Relaxed crystal structures

Ni5SiB (P4/nbm), relaxed in r2SCAN:
{"group": "P4/nbm", "origin": 1, "cell": {"a": 4.816, "c": 5.949}, "sites": [["Ni", "2a", 0, 0, 0], ["B", "2b", 0, 0, 0.5], ["Si", "2c", 0, 0.5, 0], ["Ni", "8m", 0.2047, 0.7047, 0.3047]]}
